Cubic Ca3CTe from first principles

The formula and the starting structure were drawn at random, so another structure may well be more stable.

Method
PBEsol: plane-wave DFT (VASP), gave the structure
PET-MAD-S 1.6: machine-learned potential, relaxed for itself
TPSS: meta-GGA DFT (VASP), relaxed for itself
RPBE: plane-wave DFT (Quantum ESPRESSO), relaxed for itself

Computing times, on virtual CPUs of a shared server
Method | k-points | One run
PBEsol (VASP) | 6×6×6 | not given
RPBE (Quantum ESPRESSO) | 6×6×6 | 80 s on 1 CPU
TPSS (VASP) | 6×6×6 | not given
PBE0 (PySCF) | 3×3×3 | not given
PET-MAD-S 1.6 | n/a | under 1 s on 1 CPU
One run is the wall time to compute the 5-atom cell from scratch, at fixed geometry with those k-points, plus any analysis of its bands, orbitals and charges, which differs between methods.

The formation energy's elemental references include diamond-cubic C.

Structure
Cubic, Pm-3m (No. 221), with a = 4.959 Å
C 1a (0, 0, 0)
Ca 3d (0, 0, 1/2)
Te 1b (1/2, 1/2, 1/2)

Ca has 2 C at 2.48 and 4 Te at 3.51 Å.

Stability
At 0 K, PBEsol finds no imaginary vibration at the zone centre.

Properties
Formation energy (eV/atom): PBEsol gives −0.569, PET-MAD-S 1.6 gives −0.747, TPSS gives −0.664, RPBE gives −0.547
Volume per atom (Å³): PBEsol gives 24.39, PET-MAD-S 1.6 gives 24.90, TPSS gives 25.46, RPBE gives 26.28
Bulk modulus (GPa): PBEsol gives 49, PET-MAD-S 1.6 gives 53, TPSS gives 44
Highest TO phonon at Γ (cm⁻¹): PBEsol gives 356, PET-MAD-S 1.6 gives 363, TPSS gives 347, RPBE gives 317

It has no band gap in PBEsol.